Relaxed surfaces of Mn3O (P4/nmm)

Miller indices refer to the conventional cell with roughly a = 3.1 Å, c = 11.1 Å. A slab's termination, or an adsorbate's site, needn't be the most stable one. Unless it was free, the lattice is the bulk crystal's, which may come from another functional.

A (001) slab (6 Mn and 2 O atoms, net moment 8.2 μB), relaxed in RPBE with the first 2 atoms held:
8
Lattice="3.1226 0 0 0 3.1226 0 0 0 22.6279" pbc="T T F"
Mn 0.781 0.781 9.945
Mn 2.342 2.342 11.223
Mn 0.781 0.781 7.164
Mn 2.342 2.342 8.383
Mn 0.781 0.781 12.886
O 2.342 2.342 13.169
O 0.781 0.781 15.339
Mn 2.342 2.342 15.344

A (001) slab with H added as an adsorbate (1 H, 24 Mn and 8 O atoms, net moment 32.4 μB), relaxed in RPBE with the first 20 atoms held:
33
Lattice="6.2452 0 0 0 6.2452 0 0 0 22.6279" pbc="T T F"
O 0.781 0.781 6.039
O 3.903 0.781 6.039
Mn 2.342 2.342 6.034
Mn 5.465 2.342 6.034
O 0.781 3.903 6.039
O 3.903 3.903 6.039
Mn 2.342 5.465 6.034
Mn 5.465 5.465 6.034
O 2.342 2.342 8.209
O 5.465 2.342 8.209
O 2.342 5.465 8.209
O 5.465 5.465 8.209
Mn 0.781 0.781 8.492
Mn 3.903 0.781 8.492
Mn 0.781 3.903 8.492
Mn 3.903 3.903 8.492
Mn 2.342 2.342 10.155
Mn 5.465 2.342 10.155
Mn 2.342 5.465 10.155
Mn 5.465 5.465 10.155
Mn 0.781 0.781 11.443
Mn 3.903 0.781 11.443
Mn 0.781 3.903 11.443
Mn 3.903 3.903 11.443
Mn 2.342 2.342 12.988
Mn 5.465 2.342 12.985
Mn 2.342 5.465 12.985
Mn 5.465 5.465 13.006
Mn 0.755 0.755 14.218
Mn 3.929 0.755 14.218
Mn 0.755 3.929 14.218
Mn 3.929 3.929 14.218
H 2.342 2.342 14.724

A (001) slab with H added as an adsorbate (1 H, 24 Mn and 8 O atoms, net moment 32.4 μB), relaxed in RPBE with the first 20 atoms held:
33
Lattice="6.2452 0 0 0 6.2452 0 0 0 22.6279" pbc="T T F"
O 0.781 0.781 6.039
O 3.903 0.781 6.039
Mn 2.342 2.342 6.034
Mn 5.465 2.342 6.034
O 0.781 3.903 6.039
O 3.903 3.903 6.039
Mn 2.342 5.465 6.034
Mn 5.465 5.465 6.034
O 2.342 2.342 8.209
O 5.465 2.342 8.209
O 2.342 5.465 8.209
O 5.465 5.465 8.209
Mn 0.781 0.781 8.492
Mn 3.903 0.781 8.492
Mn 0.781 3.903 8.492
Mn 3.903 3.903 8.492
Mn 2.342 2.342 10.155
Mn 5.465 2.342 10.155
Mn 2.342 5.465 10.155
Mn 5.465 5.465 10.155
Mn 0.785 0.785 11.447
Mn 3.899 0.778 11.443
Mn 0.778 3.899 11.443
Mn 3.906 3.906 11.438
Mn 5.45 2.339 12.984
Mn 2.355 2.355 12.993
Mn 2.339 5.45 12.984
Mn 5.471 5.471 13.001
Mn 0.758 0.758 14.212
Mn 3.927 0.753 14.216
Mn 0.753 3.927 14.216
Mn 3.947 3.947 14.211
H 2.147 2.147 14.717

A (001) slab with H added as an adsorbate (1 H, 24 Mn and 8 O atoms, net moment 32.4 μB), relaxed in RPBE with the first 20 atoms held:
33
Lattice="6.2452 0 0 0 6.2452 0 0 0 22.6279" pbc="T T F"
O 0.781 0.781 6.039
O 3.903 0.781 6.039
Mn 2.342 2.342 6.034
Mn 5.465 2.342 6.034
O 0.781 3.903 6.039
O 3.903 3.903 6.039
Mn 2.342 5.465 6.034
Mn 5.465 5.465 6.034
O 2.342 2.342 8.209
O 5.465 2.342 8.209
O 2.342 5.465 8.209
O 5.465 5.465 8.209
Mn 0.781 0.781 8.492
Mn 3.903 0.781 8.492
Mn 0.781 3.903 8.492
Mn 3.903 3.903 8.492
Mn 2.342 2.342 10.155
Mn 5.465 2.342 10.155
Mn 2.342 5.465 10.155
Mn 5.465 5.465 10.155
Mn 0.778 0.789 11.447
Mn 3.905 0.773 11.439
Mn 0.778 3.895 11.447
Mn 3.905 3.911 11.439
Mn 2.371 2.342 12.978
Mn 5.44 2.342 12.998
Mn 2.326 5.465 12.993
Mn 5.473 5.465 12.988
Mn 3.857 0.733 14.206
Mn 0.81 0.759 14.211
Mn 0.81 3.925 14.211
Mn 3.857 3.951 14.206
H 5.883 2.342 14.701

A (001) slab with OH added as an adsorbate (1 H, 24 Mn and 9 O atoms, net moment 33.6 μB), relaxed in RPBE with the first 20 atoms held:
34
Lattice="6.2452 0 0 0 6.2452 0 0 0 22.6279" pbc="T T F"
O 0.781 0.781 6.039
O 3.903 0.781 6.039
Mn 2.342 2.342 6.034
Mn 5.465 2.342 6.034
O 0.781 3.903 6.039
O 3.903 3.903 6.039
Mn 2.342 5.465 6.034
Mn 5.465 5.465 6.034
O 2.342 2.342 8.209
O 5.465 2.342 8.209
O 2.342 5.465 8.209
O 5.465 5.465 8.209
Mn 0.781 0.781 8.492
Mn 3.903 0.781 8.492
Mn 0.781 3.903 8.492
Mn 3.903 3.903 8.492
Mn 2.342 2.342 10.155
Mn 5.465 2.342 10.155
Mn 2.342 5.465 10.155
Mn 5.465 5.465 10.155
Mn 3.903 0.72 11.434
Mn 0.782 0.792 11.447
Mn 0.782 3.892 11.447
Mn 3.903 3.964 11.434
Mn 2.406 2.342 12.93
Mn 5.4 2.342 12.922
Mn 2.241 5.465 13.049
Mn 5.566 5.465 13.048
Mn 3.908 0.77 14.157
Mn 3.908 3.914 14.157
Mn 0.778 0.952 14.294
Mn 0.778 3.732 14.294
O 0.746 2.342 15.783
H 1.569 2.342 16.305

A (001) slab with OH added as an adsorbate (1 H, 24 Mn and 9 O atoms, net moment 33.8 μB), relaxed in RPBE with the first 20 atoms held:
34
Lattice="6.2452 0 0 0 6.2452 0 0 0 22.6279" pbc="T T F"
O 0.781 0.781 6.039
O 3.903 0.781 6.039
Mn 2.342 2.342 6.034
Mn 5.465 2.342 6.034
O 0.781 3.903 6.039
O 3.903 3.903 6.039
Mn 2.342 5.465 6.034
Mn 5.465 5.465 6.034
O 2.342 2.342 8.209
O 5.465 2.342 8.209
O 2.342 5.465 8.209
O 5.465 5.465 8.209
Mn 0.781 0.781 8.492
Mn 3.903 0.781 8.492
Mn 0.781 3.903 8.492
Mn 3.903 3.903 8.492
Mn 2.342 2.342 10.155
Mn 5.465 2.342 10.155
Mn 2.342 5.465 10.155
Mn 5.465 5.465 10.155
Mn 0.779 0.779 11.423
Mn 3.906 0.778 11.439
Mn 0.778 3.906 11.439
Mn 3.907 3.907 11.458
Mn 2.305 2.305 12.992
Mn 5.502 2.303 13.002
Mn 2.303 5.502 13.002
Mn 5.506 5.506 13.013
Mn 3.896 0.785 14.223
Mn 0.785 3.896 14.223
Mn 3.901 3.901 14.166
Mn 0.779 0.779 14.331
O 0.833 0.833 16.153
H 0.247 0.247 16.659

A (001) slab (24 Mn and 8 O atoms, net moment 32.7 μB), relaxed in RPBE with the first 20 atoms held:
32
Lattice="6.2452 0 0 0 6.2452 0 0 0 22.6279" pbc="T T F"
O 0.781 0.781 6.039
O 3.903 0.781 6.039
Mn 2.342 2.342 6.034
Mn 5.465 2.342 6.034
O 0.781 3.903 6.039
O 3.903 3.903 6.039
Mn 2.342 5.465 6.034
Mn 5.465 5.465 6.034
O 2.342 2.342 8.209
O 5.465 2.342 8.209
O 2.342 5.465 8.209
O 5.465 5.465 8.209
Mn 0.781 0.781 8.492
Mn 3.903 0.781 8.492
Mn 0.781 3.903 8.492
Mn 3.903 3.903 8.492
Mn 2.342 2.342 10.155
Mn 5.465 2.342 10.155
Mn 2.342 5.465 10.155
Mn 5.465 5.465 10.155
Mn 0.781 0.784 11.442
Mn 3.903 0.776 11.443
Mn 0.781 3.9 11.442
Mn 3.903 3.908 11.443
Mn 2.343 2.342 13.001
Mn 5.463 2.342 13.001
Mn 2.337 5.465 13.002
Mn 5.469 5.465 13.002
Mn 0.781 0.781 14.223
Mn 3.903 0.781 14.222
Mn 0.781 3.903 14.223
Mn 3.903 3.903 14.222
